Relaxed structures from a DFT study of atomic Ti adsorbed on Al-terminated γ-TiAl(110)

They can include metastable forms and reference structures, such as a clean host or a free molecule. Learned potentials proposed many of the starting structures, and made any amorphous part.

A slab (Al48Ti37, net moment 0.4 μB), relaxed in rev-vdW-DF2 with the first 48 atoms held:
85
Lattice="12.1905 0 0 -4.0635 11.2331 0 0 0 22.5" pbc="T T F"
Al 0 1.404 6
Al 4.064 1.404 6
Al 8.127 1.404 6
Al 0 4.212 6
Al 4.064 4.212 6
Al 8.127 4.212 6
Al 0 7.021 6
Al 4.064 7.021 6
Al 8.127 7.021 6
Al 0 9.829 6
Al 4.064 9.829 6
Al 8.127 9.829 6
Ti 2.032 0 7.404
Ti 6.095 0 7.404
Ti 10.159 0 7.404
Ti 2.032 2.808 7.404
Ti 6.095 2.808 7.404
Ti 10.159 2.808 7.404
Ti -2.032 5.617 7.404
Ti 2.032 5.617 7.404
Ti 6.095 5.617 7.404
Ti -2.032 8.425 7.404
Ti 2.032 8.425 7.404
Ti 6.095 8.425 7.404
Al 0 1.404 8.808
Al 4.064 1.404 8.808
Al 8.127 1.404 8.808
Al 0 4.212 8.808
Al 4.064 4.212 8.808
Al 8.127 4.212 8.808
Al 0 7.021 8.808
Al 4.064 7.021 8.808
Al 8.127 7.021 8.808
Al 0 9.829 8.808
Al 4.064 9.829 8.808
Al 8.127 9.829 8.808
Ti 2.032 0 10.212
Ti 6.095 0 10.212
Ti 10.159 0 10.212
Ti 2.032 2.808 10.212
Ti 6.095 2.808 10.212
Ti 10.159 2.808 10.212
Ti -2.032 5.617 10.212
Ti 2.032 5.617 10.212
Ti 6.095 5.617 10.212
Ti -2.032 8.425 10.212
Ti 2.032 8.425 10.212
Ti 6.095 8.425 10.212
Al 0.006 1.418 11.639
Al 4.062 1.409 11.639
Al 8.124 1.387 11.627
Al -0.022 4.199 11.636
Al 4.088 4.199 11.637
Al 8.126 4.197 11.609
Al -0.024 7.035 11.636
Al 4.086 7.034 11.636
Al 8.128 7.036 11.609
Al 0.001 9.825 11.639
Al 4.058 9.815 11.639
Al 8.13 9.847 11.627
Ti 2.031 0.028 13.048
Ti 10.159 0 13.047
Ti 6.12 2.798 13.032
Ti 10.131 2.801 13.034
Ti 2.03 5.617 12.956
Ti 6.176 5.617 13.008
Ti 10.079 5.617 13.007
Ti -2.056 8.436 13.032
Ti 6.123 8.432 13.034
Ti 2.033 11.206 13.048
Ti 2.035 2.849 13.11
Ti 2.028 8.385 13.11
Al -0.014 1.413 14.364
Al 4.084 1.403 14.364
Al 8.123 1.389 14.361
Al -0.103 4.219 14.391
Al 4.169 4.219 14.392
Al 8.124 4.2 14.361
Al -0.106 7.015 14.392
Al 4.167 7.014 14.39
Al 8.13 7.034 14.361
Al -0.02 9.831 14.364
Al 4.078 9.82 14.365
Al 8.131 9.845 14.361
Ti 2.032 5.617 15.387
